Relaxed surfaces of V3B8 (C2/m)

Miller indices refer to the conventional cell with roughly a = 7.6 Å, b = 2.9 Å, c = 7.5 Å, beta = 91.5°. A slab's termination, or an adsorbate's site, needn't be the most stable one. Unless it was free, the lattice is the bulk crystal's, which may come from another functional.

A (11-2) slab (40 B and 15 V atoms), relaxed in PBEsol:
55
Lattice="4.0891 0 0 1.8366 9.2624 0 0 0 24.8359" pbc="T T F"
B 2.876 5.63 7.507
B 3.921 8.503 7.53
V 4.948 6.58 7.631
B 1.654 4.532 7.666
B 2.841 7.303 7.768
B 3.081 1.99 7.958
V 5.872 9.218 8.088
B 1.981 0.772 8.18
B 4.211 4.791 8.385
V 0.94 2.675 8.476
B 2.942 3.59 8.598
B 1.906 7.225 9.463
B 1.006 0.861 9.737
B 4.659 6.068 9.7
V 3.915 8.197 9.77
B 1.987 3.658 10.146
V 3.02 1.605 10.221
B 1.82 8.827 10.234
B 0.972 2.351 10.612
V 3.984 4.295 10.661
B 3.183 6.43 10.663
B 1.883 5.252 10.889
B 4.952 8.829 11.725
B 3.617 7.677 11.909
V 1.018 0.541 11.964
B 4.026 2.481 11.993
V 1.967 3.231 12.418
B 5.008 5.284 12.372
B 3.016 1.178 12.464
B 3.998 3.981 12.843
V 2.916 5.921 12.872
B 2.154 8.048 12.927
B 4.908 6.896 13.111
B 2.052 1.211 13.947
B 0.751 0.033 14.173
V 4.039 2.167 14.175
B 2.962 4.111 14.223
V 5.004 4.857 14.615
B 3.951 6.897 14.602
B 1.947 2.804 14.69
B 3.365 0.395 15.136
B 2.928 5.601 15.099
V 1.856 7.528 15.066
B 3.865 8.5 15.373
B 0.992 2.872 16.238
V 2.994 3.787 16.36
B 3.812 1.671 16.451
B 1.954 5.69 16.656
V 3.988 6.507 16.748
B 4.942 4.472 16.878
B 2.93 8.421 17.068
B 2.281 1.93 17.169
V 4.912 9.144 17.205
B 1.058 0.832 17.329
B 1.85 7.221 17.306

A (001) slab (16 B and 6 V atoms), relaxed in PBEsol with the first 9 atoms held:
22
Lattice="2.9456 0 0 -1.4728 3.8147 0 0 0 28.5046" pbc="T T F"
B 0 2.179 11.528
B 0 3.266 12.857
V 1.473 1.593 13.089
B 1.473 3.723 13.732
B 0 1.332 14.773
B 1.473 2.343 15.067
B 1.473 3.766 16.108
V 0 2.081 16.751
B 1.473 0.408 16.984
B 0 1.447 7.369
B 1.473 2.364 7.589
B 0 0.081 8.506
V 0 2.235 9.288
B 1.473 0.545 9.48
B 1.473 1.632 10.816
V 0 0.01 11.19
B 1.473 1.49 18.325
V 1.473 3.676 18.639
B 0 2.044 19.029
V 1.473 1.423 20.514
B 0 3.051 20.537
B 1.473 3.675 20.933

A (11-3) slab (48 B and 18 V atoms), relaxed in PBEsol:
66
Lattice="4.0891 0 0 0.7756 11.1027 0 0 0 24.7875" pbc="T T F"
B 2.008 3.982 7.353
B 1.018 1.161 7.48
B 3.534 6.706 7.551
V 3.999 4.71 7.718
B 0.938 2.788 7.786
B 2.033 5.592 7.826
V 2.983 1.972 7.895
B 4.035 0.022 7.987
V 2.818 10.441 7.956
B 3.523 8.31 8.121
B 0.736 9.413 8.103
B 0.865 6.12 8.998
B 2.122 8.849 9.08
B 4.047 3.216 9.31
V 2.877 6.777 9.549
B 3.107 0.319 9.621
V 1.98 4.051 9.625
B 0.796 7.821 9.562
V 1.026 1.326 9.728
B 4.023 4.855 9.878
B 3.016 2.051 10.061
B 2.547 10.335 10.078
B 3.94 8.086 11.01
B 1.066 10.894 10.967
B 2.964 5.259 11.186
V 1.85 8.804 11.385
B 3.846 9.795 11.445
B 2.062 2.335 11.524
V 0.902 6.069 11.493
V 4.054 3.354 11.554
B 2.932 6.896 11.734
B 0.719 1.258 11.929
B 1.962 4.068 11.911
B 3.346 1.834 12.858
B 2.879 10.127 12.876
B 1.908 7.3 13.054
V 0.787 10.842 13.234
B 2.003 0.757 13.264
B 0.995 4.4 13.342
V 3.939 8.126 13.294
V 2.991 5.391 13.402
B 1.877 8.936 13.601
B 3.775 3.301 13.821
B 0.901 6.109 13.778
B 1.049 1.042 14.726
B 2.293 3.86 14.709
B 0.817 9.34 14.91
V 3.039 1.766 15.059
B 0.958 2.773 15.166
B 4.045 6.374 15.226
V 1.964 7.418 15.239
V 2.861 10.144 15.162
B 0.793 10.979 15.478
B 2.719 5.346 15.707
B 3.975 8.075 15.79
B 4.104 4.782 16.685
B 1.318 5.885 16.666
B 4.119 3.07 16.801
V 2.023 3.754 16.831
V 1.082 1.12 16.892
B 3.127 0.304 17.001
B 2.807 8.603 16.962
V 0.842 9.485 17.069
B 1.307 7.489 17.236
B 3.047 1.932 17.308
B 2.833 10.213 17.434

A (100) slab (24 B and 9 V atoms), relaxed in PBEsol with the first 11 atoms held:
33
Lattice="2.9456 0 0 0 7.4939 0 0 0 25.1199" pbc="T T F"
B 1.473 5.801 11.094
V 0 0 11.611
B 0 4.934 11.567
B 0 2.56 11.655
B 1.473 1.693 12.127
B 0 3.921 13.01
B 1.473 0.385 13.24
V 1.473 5.608 13.24
V 0 1.957 13.796
B 0 7.18 13.796
B 1.473 3.645 14.026
B 0 5.787 7.342
B 1.473 5.014 7.801
V 1.473 7.346 7.808
B 1.473 2.391 7.941
B 0 1.584 8.125
B 1.473 3.79 9.072
B 0 0.325 9.375
V 0 5.551 9.449
V 1.473 1.864 10.013
B 1.473 7.125 9.961
B 0 3.561 10.193
B 0 5.885 14.928
V 1.473 0.074 15.406
B 1.473 2.508 15.402
B 1.473 5.044 15.409
B 0 1.773 15.981
V 0 5.739 17.013
B 1.473 4.173 17.137
B 0 0.432 17.323
V 1.473 2.01 17.522
B 0 3.573 17.57
B 1.473 7.242 17.616
